Relaxed structures from a DFT study of these cases:
- N on O's site with added H near the interface of amorphous Al2O3 on bixbyite In2O3(001)
- N on O's site near the interface of amorphous Al2O3 on bixbyite In2O3(001)

They can include metastable forms and reference structures, such as a clean host or a free molecule. Learned potentials proposed many of the starting structures, and made any amorphous part.

A periodic cell (Al44In48O138), relaxed in r2SCAN:
230
Lattice="10.1571 0 0 0 10.1571 0 0 0 26.5713" pbc="T T T"
O 6.484 4.021 0.135
O 1.973 4.516 0.278
O 3.88 9.473 0.354
In 2.672 7.774 0.95
In 7.88 2.694 1.114
In 0.086 4.955 1.082
In 7.601 7.757 1.133
In 0.21 9.838 1.067
In 5.29 0.581 1.249
In 2.702 2.784 1.241
In 5.344 5.436 1.256
O 9.31 1.248 2.098
O 1.186 6.443 2.143
O 6.306 9.101 2.126
O 4.189 4.043 2.232
O 3.998 6.8 2.333
O 1.711 9.176 2.414
O 3.651 1.341 2.549
O 8.727 4.146 2.476
O 6.782 6.353 2.521
O 9.063 8.667 2.463
O 6.492 1.75 2.624
O 1.355 3.639 2.678
In 7.813 0.13 3.326
In 2.636 5.258 3.321
In 9.952 2.693 3.69
In 0.462 7.771 3.654
In 5.496 7.782 3.669
In 4.897 2.688 3.77
In 2.633 0.175 3.999
In 7.768 5.243 4.061
O 1.317 1.723 4.841
O 6.411 3.705 4.825
O 9.073 6.836 4.806
O 3.974 8.745 4.765
O 8.71 1.293 4.868
O 3.627 4.156 4.908
O 1.703 6.376 4.89
O 6.758 9.214 4.856
O 6.285 6.46 5.234
O 1.214 9.134 5.21
O 4.059 1.358 5.286
O 9.174 4.054 5.263
In 0.11 0.516 6.232
In 2.643 2.734 6.237
In 7.732 2.719 6.234
In 5.178 4.933 6.244
In 0.113 5.62 6.234
In 2.634 7.812 6.228
In 7.714 7.805 6.221
In 5.187 9.987 6.22
O 6.29 1.389 7.183
O 1.222 4.084 7.208
O 4.06 6.481 7.206
O 9.137 9.147 7.184
O 1.661 1.315 7.595
O 9.06 1.751 7.641
O 6.745 4.15 7.558
O 8.684 6.388 7.562
O 6.36 8.778 7.635
O 3.587 9.247 7.571
O 3.97 3.706 7.677
O 1.288 6.868 7.662
In 7.694 0.199 8.426
In 2.639 5.298 8.431
In 0.426 2.738 8.761
In 5.51 2.73 8.78
In 4.804 7.846 8.784
In 9.899 7.826 8.783
In 2.611 0.216 9.139
In 7.687 5.286 9.096
O 6.351 6.859 9.845
O 3.95 1.785 9.928
O 9.036 3.698 9.861
O 8.685 9.254 9.938
O 6.715 1.323 9.952
O 1.628 4.2 9.961
O 3.57 6.439 9.981
O 1.268 8.804 9.958
O 6.272 4.11 10.315
O 9.111 6.477 10.333
O 1.171 1.422 10.378
O 3.996 9.204 10.366
In 7.676 2.742 11.272
In 2.617 2.837 11.288
In 0.05 4.924 11.287
In 5.172 5.676 11.314
In 7.67 7.822 11.299
In 0.036 10.043 11.333
In 5.086 0.57 11.403
In 2.623 7.867 11.352
O 6.315 9.205 12.105
O 4.052 4.154 12.244
O 1.171 6.46 12.277
O 9.076 1.408 12.386
O 8.638 4.168 12.597
O 3.471 1.559 12.736
O 6.326 1.86 12.686
O 6.676 6.437 12.651
O 3.92 6.91 12.744
O 9.054 8.799 12.677
O 1.266 3.728 12.774
O 1.546 9.218 12.822
In 7.559 0.14 13.409
In 2.609 5.363 13.467
In 0.354 7.688 13.807
In 4.84 2.818 13.877
In 9.861 2.797 13.856
In 2.552 0.32 14.129
In 7.753 5.332 14.124
In 5.332 7.765 14.088
O 4.398 9.629 14.135
O 8.844 6.983 14.76
O 3.723 4.38 14.895
O 6.905 9.019 14.925
O 0.849 1.341 15.063
O 6.612 3.632 15.078
O 1.787 6.766 15.137
O 8.438 1.291 15.19
O 9.288 4.213 15.28
O 5.495 1.383 15.391
O 6.101 6.194 15.351
Al 6.992 2.054 15.835
Al 8.043 8.099 15.855
Al 4.663 10.009 15.987
Al 9.758 0.573 16.153
O 3.102 0.91 16.194
O 4.035 8.273 16.17
Al 6.038 4.779 16.334
O 1.51 3.827 16.368
Al 3.122 4.559 16.512
O 9.434 9.061 16.531
Al 2.599 7.441 16.591
Al 1.837 2.011 16.717
Al 10.092 4.797 16.708
O 4.705 3.887 17.148
O 9.68 6.416 17.322
O 7.473 4.81 17.4
O 7.296 7.727 17.374
O 5.596 9.871 17.54
O 0.485 1.19 17.572
O 7.309 2.005 17.575
O 2.959 5.948 17.582
O 1.593 8.334 17.834
Al 9.978 8.036 18.196
O 9.76 3.874 18.303
Al 7.918 6.343 18.271
O 2.486 2.781 18.377
Al 7.995 3.424 18.411
Al 5.906 8.215 18.484
Al 4.228 3.083 18.632
Al 6.498 0.727 18.701
O 4.185 7.886 18.987
O 6.362 6.48 19.225
Al 0.745 0.688 19.279
Al 1.098 3.572 19.316
Al 2.635 8.664 19.269
O 5.011 1.696 19.404
Al 3.394 6.155 19.421
O 9.756 9.497 19.428
O 9.003 7.029 19.556
O 6.803 9.332 19.594
O 2.45 0.214 19.69
O 6.932 3.794 19.728
O 4.313 4.492 19.663
O 7.741 1.358 20.04
O 0.359 2.179 20.178
O 1.874 4.895 20.156
O 2.127 7.31 20.263
Al 6.051 5.276 20.501
Al 8.265 9.747 20.593
Al 3.973 0.947 20.791
Al 6.551 2.486 20.943
O 4.357 6.236 21.17
Al 8.614 6.775 21.269
Al 3.8 4.204 21.447
O 3.151 2.442 21.491
Al 9.315 2.22 21.566
Al 1.676 6.139 21.598
O 7.362 5.636 21.702
O 5.568 1.182 21.76
O 5.526 3.914 21.79
O 7.922 8.356 21.814
O 3.748 9.479 21.756
O 9.268 0.466 21.942
O 10.091 6.088 22.023
O 7.811 2.886 22.128
Al 4.026 7.69 22.156
O 0.185 3.36 22.503
O 2.53 4.65 22.618
Al 1.871 2.844 22.797
O 2.439 7.317 22.833
O 1.535 0.961 22.947
Al 6.976 4.226 23.064
Al 2.969 10.129 23.205
Al 6.967 8.291 23.341
Al 0.044 0.049 23.38
Al 9.996 4.926 23.407
Al 5.762 1.173 23.5
O 5.241 7.732 23.469
O 0.144 8.548 23.945
O 6.932 10.013 23.988
O 4.136 0.901 24.131
O 6.19 2.72 24.174
O 8.463 4.662 24.164
O 6.154 5.386 24.152
O 7.972 7.374 24.44
Al 1.785 7.676 24.517
O 1.693 3.157 24.586
O 0.898 5.855 24.558
O 9.518 1.049 24.747
O 2.523 9.325 24.653
Al 4.857 6.352 24.874
Al 2.355 4.87 25.175
O 4.133 4.577 25.286
Al 7.515 5.79 25.251
Al 7.956 0.357 25.372
O 3.16 6.797 25.442
Al 9.474 7.772 25.396
Al 0.491 2.251 25.55
Al 5.289 3.264 25.578
Al 3.24 0.464 25.749
O 6.037 6.727 26.28
O 0.897 8.068 26.324
O 8.638 9.152 26.304
O 4.231 2.007 26.435
O 1.605 1.167 26.512
O 6.965 1.168 26.518
O 9.61 3.214 26.548
O 8.808 6.337 26.541

A periodic cell (Al44HIn48NO137, charge +3, net moment 1 μB), relaxed in r2SCAN:
231
Lattice="10.1571 0 0 0 10.1571 0 0 0 26.5713" pbc="T T T"
O 9.634 3.215 0.007
O 1.996 4.399 0.031
O 6.683 4.116 0.07
O 3.904 9.345 0.311
In 0.063 4.953 1.05
In 2.636 7.759 0.996
In 0.191 9.78 1.076
In 2.727 2.645 1.248
In 7.923 2.688 1.189
In 5.318 5.391 1.198
In 7.606 7.716 1.188
In 5.268 0.484 1.297
O 9.309 1.212 2.073
O 1.242 6.363 2.055
O 6.324 9.067 2.149
O 4.2 3.954 2.155
O 3.997 6.734 2.302
O 1.71 9.125 2.416
O 1.378 3.615 2.543
O 8.782 4.137 2.494
O 6.763 6.278 2.505
O 9.09 8.617 2.469
O 3.677 1.252 2.569
O 6.514 1.709 2.594
In 2.684 5.192 3.315
In 7.841 0.093 3.357
In 10.012 2.669 3.688
In 0.495 7.717 3.659
In 5.521 7.708 3.683
In 4.936 2.639 3.773
In 2.669 0.11 4.032
In 7.794 5.206 4.07
O 4.009 8.683 4.745
O 1.375 1.7 4.806
O 6.459 3.649 4.811
O 1.736 6.328 4.834
O 9.114 6.786 4.786
O 6.795 9.158 4.848
O 8.771 1.26 4.852
O 3.676 4.101 4.871
O 9.23 4.01 5.245
O 6.334 6.411 5.232
O 1.254 9.085 5.206
O 4.111 1.305 5.277
In 0.169 0.482 6.228
In 2.705 2.681 6.236
In 7.797 2.679 6.232
In 5.238 4.876 6.244
In 0.166 5.562 6.225
In 2.686 7.75 6.217
In 7.769 7.76 6.217
In 5.244 9.943 6.217
O 6.355 1.347 7.168
O 1.289 4.031 7.194
O 4.112 6.419 7.182
O 9.196 9.105 7.164
O 6.819 4.111 7.545
O 8.75 6.345 7.541
O 3.652 9.19 7.535
O 1.73 1.264 7.57
O 9.134 1.716 7.633
O 1.351 6.799 7.625
O 6.426 8.734 7.621
O 4.043 3.646 7.657
In 7.769 0.155 8.396
In 2.698 5.229 8.427
In 4.876 7.784 8.745
In 9.975 7.78 8.745
In 0.511 2.696 8.761
In 5.59 2.688 8.766
In 2.695 0.16 9.101
In 7.789 5.235 9.081
O 6.434 6.814 9.822
O 6.811 1.274 9.934
O 4.027 1.736 9.933
O 9.134 3.665 9.866
O 1.344 8.757 9.882
O 8.749 9.213 9.924
O 1.728 4.128 9.981
O 3.642 6.38 9.951
O 1.269 1.364 10.35
O 6.381 4.052 10.292
O 9.221 6.435 10.314
O 4.104 9.15 10.316
In 5.257 5.59 11.237
In 7.765 7.789 11.24
In 5.215 0.534 11.303
In 2.684 2.689 11.337
In 7.804 2.714 11.267
In 0.161 4.891 11.295
In 2.686 7.824 11.287
In 0.129 10.004 11.291
O 4.143 4.042 12.175
O 6.317 9.132 12.2
O 9.2 1.387 12.373
O 1.245 6.446 12.354
O 6.431 1.813 12.623
O 8.773 4.134 12.641
O 6.835 6.35 12.575
O 9.098 8.78 12.648
O 4.044 6.868 12.653
O 1.692 9.211 12.665
O 1.385 3.666 12.768
O 3.63 1.327 12.875
In 7.693 0.155 13.403
In 2.741 5.289 13.39
In 4.947 2.797 13.818
In 5.599 7.709 13.782
In 0.415 7.768 13.808
In 9.984 2.769 13.908
In 7.908 5.325 14.158
In 2.498 0.17 14.256
O 3.921 4.378 14.84
O 8.91 7.034 14.882
O 6.902 8.992 14.867
O 1.028 1.481 15.114
O 6.718 3.611 15.051
N 4.173 8.994 15.087
O 8.646 1.129 15.195
O 5.764 1.314 15.202
O 6.16 6.221 15.258
O 2.145 6.372 15.26
O 9.345 4.181 15.373
O 1.119 8.977 15.446
H 3.811 8.175 15.584
Al 7.244 2.046 15.782
Al 7.932 8.086 15.937
Al 10.098 0.222 16.107
Al 4.754 0.288 16.152
Al 5.976 4.765 16.201
O 3.282 1.218 16.296
Al 3.084 5.003 16.301
O 1.624 3.952 16.44
Al 1.653 7.327 16.714
Al 1.855 2.164 16.771
Al 0.046 4.796 16.768
O 9.095 9.075 16.894
O 4.62 4.129 17.161
O 0.121 6.524 17.25
O 7.427 4.909 17.361
O 7 7.674 17.37
O 0.566 1.137 17.555
O 7.311 2.126 17.552
O 3 6.266 17.614
O 5.622 10.029 17.574
O 1.384 8.571 18.004
Al 9.782 8.15 18.344
Al 7.984 3.541 18.42
O 9.763 3.989 18.384
Al 7.412 6.328 18.384
O 2.39 2.842 18.526
Al 5.843 8.464 18.517
Al 4.119 3.26 18.597
Al 6.527 0.908 18.73
O 4.147 8.249 18.951
Al 0.69 0.74 19.291
Al 3.768 6.442 19.307
O 5.909 6.537 19.256
Al 2.532 8.777 19.303
O 4.984 1.872 19.39
O 8.722 6.97 19.434
Al 1.061 3.608 19.483
O 6.804 9.462 19.606
O 9.694 9.541 19.625
O 6.889 3.985 19.719
O 4.165 4.609 19.717
O 2.389 0.305 19.773
O 7.694 1.502 20.042
O 2.16 7.271 20.13
O 0.252 2.203 20.238
Al 5.858 5.319 20.621
O 1.779 4.725 20.666
Al 8.204 9.894 20.67
Al 3.9 1.027 20.758
Al 6.466 2.605 20.908
O 4.346 6.368 21.211
Al 8.445 6.825 21.239
Al 1.486 6.329 21.443
O 3.049 2.429 21.541
Al 3.58 4.224 21.472
Al 9.269 2.319 21.649
O 5.526 1.224 21.715
O 5.394 3.945 21.789
O 7.161 5.777 21.775
O 7.869 8.427 21.803
O 3.683 9.507 21.765
O 9.933 6.158 21.959
O 9.125 0.58 22.056
O 7.752 3.046 22.079
Al 3.939 7.753 22.186
O 0.177 3.393 22.652
O 2.308 7.3 22.75
Al 1.871 2.81 22.932
O 1.45 0.963 23.048
Al 6.811 4.233 23.091
O 2.812 4.445 23.075
Al 2.904 10.15 23.201
Al 6.961 8.341 23.341
Al 10.101 0.07 23.426
Al 5.697 1.175 23.448
Al 9.852 4.988 23.392
O 5.207 7.85 23.487
O 0.045 8.554 23.955
O 6.883 10.041 24
O 4.09 0.89 24.137
O 6.171 2.712 24.131
O 8.293 4.719 24.143
O 5.873 5.347 24.272
O 0.854 5.822 24.48
O 7.846 7.335 24.467
Al 1.689 7.617 24.48
O 2.537 9.225 24.61
O 9.453 1.039 24.823
O 1.694 3.052 24.758
Al 2.509 4.845 24.847
Al 4.912 6.717 24.88
O 3.172 6.634 25.257
Al 7.87 0.394 25.4
Al 7.405 5.698 25.382
Al 9.371 7.773 25.398
Al 0.459 2.162 25.626
O 4.283 4.348 25.568
Al 3.238 0.362 25.739
Al 5.528 2.989 25.738
O 6.01 6.806 26.322
O 0.871 8.005 26.285
O 8.547 9.17 26.328
O 6.835 1.364 26.419
O 4.244 1.872 26.487
O 8.778 6.325 26.547
O 1.599 1.059 26.551

A periodic cell (Al44HIn48NO137, charge +4), relaxed in r2SCAN:
231
Lattice="10.1571 0 0 0 10.1571 0 0 0 26.5713" pbc="T T T"
O 9.732 3.275 0.022
O 2.817 4.423 0.04
O 6.653 4.079 0.118
O 3.916 9.315 0.308
In 2.655 7.728 0.974
In 10.154 5.001 1.092
In 0.217 9.782 1.068
In 7.95 2.681 1.183
In 5.329 5.378 1.226
In 7.598 7.72 1.175
In 5.284 0.447 1.309
In 2.789 2.607 1.276
O 1.241 6.353 2.027
O 9.337 1.222 2.061
O 4.281 3.915 2.248
O 6.333 9.049 2.167
O 4.001 6.718 2.314
O 1.384 3.641 2.44
O 1.726 9.101 2.409
O 8.776 4.132 2.505
O 6.783 6.28 2.52
O 9.1 8.619 2.46
O 3.707 1.212 2.587
O 6.544 1.679 2.598
In 2.716 5.169 3.295
In 7.86 0.081 3.356
In 0.5 7.708 3.643
In 10.036 2.667 3.661
In 5.529 7.692 3.689
In 4.971 2.606 3.799
In 2.677 0.086 4.029
In 7.792 5.2 4.083
O 8.791 1.253 4.845
O 1.39 1.702 4.775
O 6.473 3.639 4.832
O 1.742 6.312 4.809
O 9.121 6.78 4.788
O 4.018 8.665 4.755
O 3.671 4.09 4.897
O 6.806 9.15 4.857
O 9.249 3.998 5.233
O 1.257 9.073 5.203
O 4.114 1.287 5.292
O 6.334 6.401 5.25
In 0.171 0.472 6.209
In 2.708 2.672 6.23
In 7.812 2.669 6.224
In 5.233 4.863 6.247
In 0.175 5.553 6.209
In 2.686 7.729 6.203
In 7.773 7.752 6.215
In 5.247 9.924 6.215
O 6.361 1.333 7.167
O 1.286 4.022 7.196
O 4.109 6.407 7.197
O 9.198 9.098 7.17
O 6.821 4.094 7.548
O 8.752 6.332 7.544
O 3.647 9.17 7.533
O 1.723 1.253 7.552
O 9.132 1.702 7.631
O 1.35 6.788 7.619
O 6.424 8.72 7.631
O 4.039 3.639 7.67
In 7.765 0.147 8.386
In 2.693 5.218 8.423
In 0.503 2.69 8.739
In 4.862 7.776 8.743
In 9.967 7.762 8.738
In 5.59 2.673 8.752
In 2.679 0.136 9.077
In 7.782 5.224 9.071
O 6.419 6.804 9.83
O 6.804 1.259 9.938
O 4.021 1.707 9.898
O 9.127 3.655 9.86
O 1.325 8.736 9.886
O 8.724 9.197 9.922
O 1.718 4.126 9.983
O 3.627 6.368 9.97
O 1.252 1.347 10.319
O 6.377 4.044 10.291
O 9.197 6.432 10.331
O 4.082 9.131 10.321
In 5.25 5.582 11.229
In 7.728 7.789 11.238
In 5.196 0.524 11.29
In 2.679 2.655 11.287
In 7.793 2.703 11.256
In 0.137 4.876 11.284
In 2.668 7.813 11.292
In 0.102 10.006 11.264
O 4.152 4.011 12.142
O 6.269 9.115 12.223
O 9.183 1.376 12.366
O 1.22 6.415 12.407
O 6.424 1.805 12.623
O 8.757 4.121 12.637
O 6.793 6.358 12.602
O 9.051 8.794 12.633
O 1.361 3.61 12.731
O 4.005 6.837 12.687
O 1.651 9.207 12.654
O 3.63 1.345 12.819
In 2.731 5.175 13.292
In 7.657 0.152 13.398
In 4.946 2.779 13.819
In 5.547 7.692 13.841
In 0.364 7.818 13.773
In 9.973 2.733 13.902
In 7.909 5.311 14.149
In 2.556 0.154 14.212
O 3.866 4.357 14.812
O 8.902 7.041 14.867
H 3.051 7.194 14.949
O 6.881 8.979 14.873
N 4.127 9.006 15.043
O 1.062 1.45 15.101
O 6.729 3.577 15.074
O 8.656 1.115 15.191
O 5.748 1.285 15.203
O 2.35 6.556 15.212
O 6.179 6.178 15.277
O 9.366 4.181 15.35
O 1.149 8.926 15.479
Al 7.24 2.004 15.795
Al 7.939 8.091 15.944
Al 10.131 0.23 16.107
Al 4.723 0.251 16.164
Al 6.069 4.741 16.258
O 3.316 1.266 16.367
O 1.646 4 16.386
Al 3.178 4.943 16.355
Al 1.867 2.186 16.77
Al 0.042 4.784 16.771
Al 1.685 7.392 16.777
O 9.12 9.08 16.882
O 4.662 4.117 17.156
O 0.179 6.516 17.168
O 7.493 4.903 17.389
O 7.041 7.666 17.381
O 0.573 1.159 17.55
O 7.31 2.121 17.557
O 2.997 6.256 17.601
O 5.636 10.011 17.568
O 1.378 8.597 18.059
O 9.783 3.988 18.381
Al 7.456 6.329 18.413
Al 9.774 8.207 18.38
O 2.386 2.896 18.5
Al 8.007 3.507 18.46
Al 5.851 8.449 18.526
Al 4.129 3.253 18.606
Al 6.511 0.906 18.739
O 4.143 8.242 18.945
Al 0.692 0.768 19.296
Al 3.742 6.447 19.326
O 5.947 6.558 19.262
O 4.976 1.866 19.385
O 8.777 6.988 19.437
Al 2.549 8.804 19.353
Al 1.068 3.627 19.5
O 6.805 9.471 19.612
O 9.679 9.586 19.627
O 6.896 3.995 19.725
O 4.176 4.624 19.699
O 2.391 0.34 19.773
O 7.686 1.531 20.04
O 2.156 7.278 20.131
O 0.241 2.225 20.235
Al 5.873 5.344 20.629
O 1.793 4.751 20.655
Al 8.194 9.921 20.686
Al 3.903 1.044 20.77
Al 6.466 2.629 20.931
O 4.346 6.384 21.201
Al 8.467 6.848 21.258
O 3.05 2.456 21.525
Al 3.589 4.245 21.467
Al 1.492 6.339 21.456
O 5.522 1.245 21.722
Al 9.256 2.34 21.661
O 3.677 9.51 21.747
O 5.395 3.972 21.787
O 7.185 5.794 21.76
O 7.876 8.449 21.804
O 9.947 6.174 21.985
O 9.115 0.601 22.063
O 7.733 3.048 22.12
Al 3.948 7.761 22.2
O 0.178 3.417 22.621
O 2.304 7.317 22.747
Al 1.865 2.811 22.921
O 1.452 0.959 23.002
Al 6.79 4.267 23.128
O 2.817 4.478 23.057
Al 2.899 10.152 23.193
Al 6.958 8.372 23.341
Al 10.11 0.086 23.422
Al 9.849 4.983 23.4
Al 5.688 1.202 23.459
O 5.212 7.876 23.486
O 0.057 8.569 23.953
O 6.892 10.076 23.997
O 4.084 0.888 24.129
O 6.091 2.752 24.163
O 8.306 4.722 24.159
O 5.91 5.377 24.28
O 0.846 5.798 24.53
O 7.864 7.379 24.462
Al 1.703 7.635 24.484
O 2.533 9.239 24.608
O 1.706 3.074 24.706
O 9.481 1.069 24.829
Al 2.441 4.845 24.797
Al 4.921 6.701 24.867
O 3.173 6.646 25.2
Al 7.395 5.759 25.328
Al 7.896 0.412 25.392
Al 9.38 7.802 25.398
Al 0.514 2.19 25.615
Al 3.257 0.344 25.739
Al 5.541 2.936 25.813
O 4.131 4.394 25.839
O 6.012 6.811 26.334
O 0.88 8.008 26.279
O 8.564 9.193 26.332
O 6.861 1.38 26.412
O 1.63 1.069 26.548
O 4.278 1.808 26.501
O 8.77 6.346 26.538

A periodic cell (Al44HIn48NO137, charge +4), relaxed in r2SCAN:
231
Lattice="10.1571 0 0 0 10.1571 0 0 0 26.5713" pbc="T T T"
O 6.726 4.177 0.032
O 8.818 6.357 0.025
O 2.221 4.534 0.111
O 3.951 9.364 0.285
In 0.282 4.948 1.002
In 2.658 7.754 0.991
In 0.257 9.837 1.075
In 8.018 2.746 1.18
In 2.795 2.789 1.179
In 7.703 7.767 1.246
In 5.274 0.519 1.306
In 5.367 5.441 1.251
O 9.36 1.264 2.061
O 1.267 6.436 2.111
O 6.359 9.104 2.139
O 4.303 3.994 2.187
O 4.044 6.781 2.323
O 1.764 9.164 2.405
O 3.695 1.325 2.537
O 8.863 4.188 2.47
O 6.819 6.329 2.509
O 9.145 8.699 2.496
O 6.559 1.75 2.558
O 1.443 3.655 2.574
In 7.871 0.152 3.348
In 2.724 5.237 3.32
In 10.063 2.716 3.68
In 0.533 7.756 3.668
In 5.551 7.755 3.687
In 4.975 2.667 3.764
In 2.699 0.158 4.002
In 7.846 5.228 4.054
O 4.034 8.724 4.749
O 8.804 1.3 4.845
O 1.401 1.725 4.808
O 6.498 3.681 4.802
O 9.142 6.819 4.791
O 6.826 9.199 4.846
O 3.708 4.132 4.878
O 1.771 6.354 4.86
O 9.261 4.04 5.248
O 6.361 6.439 5.225
O 1.288 9.12 5.202
O 4.141 1.336 5.264
In 0.189 0.504 6.212
In 2.729 2.708 6.223
In 7.821 2.705 6.217
In 5.26 4.905 6.231
In 0.193 5.592 6.219
In 2.705 7.778 6.212
In 7.788 7.784 6.205
In 5.259 9.966 6.206
O 6.373 1.366 7.163
O 1.304 4.052 7.196
O 4.13 6.44 7.195
O 9.214 9.126 7.168
O 6.83 4.123 7.541
O 8.761 6.363 7.547
O 3.668 9.208 7.537
O 1.744 1.286 7.561
O 9.142 1.73 7.628
O 1.368 6.824 7.637
O 6.437 8.75 7.62
O 4.057 3.672 7.657
In 7.779 0.173 8.381
In 2.707 5.245 8.419
In 0.517 2.715 8.737
In 5.595 2.696 8.746
In 4.879 7.803 8.74
In 9.973 7.785 8.742
In 2.685 0.158 9.082
In 7.795 5.242 9.068
O 6.426 6.817 9.825
O 6.808 1.274 9.935
O 4.03 1.726 9.898
O 9.133 3.668 9.86
O 1.331 8.756 9.895
O 8.727 9.214 9.922
O 1.73 4.146 9.984
O 3.638 6.387 9.968
O 1.253 1.364 10.325
O 6.385 4.057 10.285
O 9.204 6.446 10.335
O 4.085 9.146 10.323
In 5.252 5.588 11.222
In 7.729 7.799 11.235
In 5.202 0.535 11.289
In 2.683 2.666 11.288
In 7.794 2.71 11.256
In 0.141 4.884 11.284
In 2.672 7.824 11.293
In 0.105 10.018 11.267
O 4.16 4.014 12.145
O 6.266 9.118 12.225
O 9.178 1.377 12.372
O 1.223 6.417 12.417
O 6.425 1.805 12.629
O 8.757 4.123 12.632
O 6.791 6.363 12.597
O 9.048 8.799 12.633
O 1.36 3.613 12.732
O 4.006 6.837 12.682
O 1.644 9.206 12.663
O 3.624 1.339 12.819
In 2.737 5.177 13.292
In 7.651 0.144 13.405
In 4.934 2.762 13.826
In 5.544 7.689 13.84
In 0.351 7.815 13.771
In 9.975 2.724 13.897
In 7.894 5.3 14.141
In 2.558 0.141 14.218
O 3.835 4.323 14.817
O 8.889 7.029 14.863
O 6.878 8.961 14.883
H 3.074 7.189 15.001
N 4.106 8.969 15.042
O 1.047 1.42 15.102
O 6.706 3.555 15.072
O 8.644 1.089 15.199
O 5.734 1.248 15.211
O 2.378 6.534 15.249
O 9.336 4.153 15.342
O 6.164 6.157 15.267
O 1.128 8.89 15.498
Al 7.222 1.982 15.785
Al 7.928 8.066 15.959
Al 10.114 0.2 16.113
Al 4.713 0.201 16.171
Al 6.057 4.727 16.255
O 3.307 1.231 16.356
O 1.615 3.962 16.378
Al 3.141 4.919 16.355
Al 1.858 2.151 16.758
Al 0.012 4.748 16.762
Al 1.64 7.361 16.784
O 9.105 9.056 16.908
O 4.644 4.115 17.152
O 0.131 6.482 17.157
O 7.48 4.872 17.39
O 7.027 7.623 17.392
O 7.269 2.082 17.546
O 0.572 1.124 17.556
O 5.572 9.934 17.606
O 2.887 6.178 17.652
O 1.369 8.545 18.094
O 9.755 3.939 18.367
Al 7.494 6.299 18.42
Al 9.763 8.186 18.41
O 2.385 2.863 18.488
Al 7.978 3.46 18.454
Al 4.124 3.233 18.595
Al 5.826 8.357 18.586
Al 6.491 0.846 18.724
O 4.104 8.114 18.997
Al 0.694 0.74 19.301
O 4.975 1.853 19.39
Al 3.537 6.358 19.382
O 6.067 6.583 19.367
Al 2.53 8.758 19.402
Al 1.052 3.601 19.463
O 8.808 6.947 19.462
O 6.788 9.432 19.628
O 9.674 9.568 19.642
O 6.87 3.978 19.713
O 4.178 4.604 19.691
O 2.397 0.309 19.782
O 7.68 1.498 19.998
O 0.257 2.202 20.246
O 2.084 7.265 20.232
O 1.784 4.747 20.581
Al 5.848 5.322 20.62
Al 8.181 9.884 20.687
Al 3.895 1.028 20.773
Al 6.449 2.586 20.878
O 4.281 6.311 21.227
Al 8.437 6.787 21.272
O 3.053 2.453 21.54
Al 3.574 4.245 21.477
Al 1.494 6.247 21.579
O 5.53 1.202 21.701
Al 9.259 2.308 21.651
O 5.375 3.924 21.78
O 7.123 5.755 21.842
O 7.873 8.399 21.816
O 3.683 9.479 21.76
O 7.742 3.045 22.032
O 9.909 6.108 22.016
O 9.081 0.577 22.065
Al 3.925 7.727 22.201
O 0.118 3.388 22.672
O 2.303 7.322 22.815
O 1.439 0.927 22.946
Al 1.828 2.81 22.89
O 2.652 4.566 22.989
Al 6.784 4.176 23.059
Al 2.891 10.14 23.195
Al 10.105 0.063 23.411
Al 5.712 1.139 23.432
Al 9.776 4.965 23.448
Al 6.986 8.322 23.364
O 5.231 7.806 23.481
O 0.025 8.551 23.963
O 6.899 10.022 24.016
O 4.107 0.869 24.113
O 6.243 2.67 24.09
O 8.16 4.732 24.167
O 5.437 5.177 24.288
O 0.778 5.8 24.545
O 7.836 7.298 24.499
Al 1.679 7.647 24.53
O 2.516 9.261 24.629
O 1.775 2.998 24.663
O 9.498 1.051 24.814
Al 2.402 4.8 24.896
Al 4.847 6.804 24.923
O 4.53 4.359 25.172
O 3.143 6.669 25.304
Al 7.912 0.422 25.392
Al 9.372 7.785 25.419
Al 7.467 5.696 25.522
Al 0.535 2.186 25.593
Al 3.26 0.398 25.736
Al 5.683 2.909 25.735
O 6.016 6.755 26.277
O 0.872 8.032 26.298
O 8.556 9.197 26.335
O 6.89 1.45 26.384
O 4.31 1.928 26.45
O 1.65 1.092 26.544
O 9.694 3.265 26.514
